Relaxed point defects in Cr5N6 (P63/mcm)

Each is one defect in a periodic cell, named by the atoms that it adds and removes. Nearby atoms may have rearranged, and its site needn't be the most stable one. Unless it was free, the lattice is the bulk crystal's, which may come from another functional.

One interstitial O atom (Cr40N48O), relaxed in r2SCAN with the lattice free:
89
Lattice="4.6994 -8.1402 -0.0183 14.0949 -8.1416 0.0027 4.7156 -16.2487 10.1052" pbc="T T T"
Cr 16.434 -14.901 -0.013
Cr 14.112 -10.868 0.01
Cr 11.731 -9.487 0.008
N 17.166 -16.279 1.309
N 14.916 -14.866 1.322
N 12.569 -13.608 1.307
N 10.135 -12.213 1.287
N 14.832 -12.232 1.33
N 7.861 -10.803 1.292
N 12.567 -10.809 1.321
N 5.504 -9.554 1.287
N 10.197 -9.549 1.301
N 7.78 -8.134 1.29
N 5.51 -6.721 1.304
N 3.157 -5.474 1.315
Cr 18.012 -17.611 2.492
Cr 15.636 -16.282 2.498
Cr 13.326 -14.946 2.489
Cr 10.989 -13.552 2.483
Cr 15.679 -13.545 2.524
Cr 8.585 -12.22 2.475
Cr 13.288 -12.215 2.519
Cr 6.277 -10.89 2.479
Cr 10.993 -10.894 2.474
Cr 8.627 -9.472 2.479
Cr 6.218 -8.132 2.464
Cr 3.931 -6.807 2.504
N 14.95 -17.721 3.625
N 12.424 -16.26 3.62
N 5.459 -9.544 3.649
N 17.259 -18.939 3.697
N 10.214 -14.867 3.686
N 14.905 -14.876 3.712
N 7.869 -13.617 3.688
N 12.561 -13.623 3.695
N 10.156 -12.257 3.651
N 5.429 -12.207 3.694
N 7.858 -10.807 3.662
N 3.075 -8.135 3.692
Cr 14.182 -19.096 4.89
Cr 11.616 -17.617 4.889
Cr 18.805 -21.706 5.033
Cr 16.436 -17.624 5.044
Cr 7.054 -14.915 5.03
Cr 11.765 -14.926 5.043
Cr 9.412 -13.577 5.041
Cr 4.688 -10.848 5.038
O 13.432 -17.433 5.451
N 20.437 -24.404 6.405
N 17.99 -22.987 6.403
N 15.652 -21.727 6.362
N 13.391 -20.252 6.368
N 18.086 -20.317 6.371
N 11.002 -18.873 6.364
N 15.622 -18.872 6.409
N 8.611 -17.658 6.36
N 11.086 -16.266 6.409
N 8.604 -14.836 6.368
N 6.256 -13.584 6.359
N 13.375 -17.54 6.757
Cr 12.541 -21.637 7.534
Cr 10.235 -20.306 7.534
Cr 14.886 -23.059 7.562
Cr 17.236 -21.636 7.567
Cr 14.93 -20.313 7.564
Cr 7.842 -18.987 7.559
Cr 10.195 -17.576 7.563
Cr 7.894 -16.24 7.565
Cr 5.495 -14.902 7.568
Cr 19.653 -25.699 7.71
Cr 17.26 -24.323 7.708
Cr 12.532 -18.991 7.669
N 13.305 -22.963 8.737
N 10.968 -21.704 8.73
N 8.699 -20.314 8.735
N 8.613 -17.655 8.748
N 20.386 -27.082 8.791
N 15.696 -24.379 8.797
N 18.016 -22.926 8.794
N 15.657 -21.724 8.755
N 13.393 -20.341 8.77
N 10.935 -18.913 8.764
N 6.383 -16.207 8.791
N 18.021 -25.782 8.89
Cr 18.819 -29.8 10.075
Cr 11.792 -25.738 10.078
Cr 11.783 -23.005 10.08
Cr 9.424 -21.645 10.081
Cr 9.418 -18.958 10.082
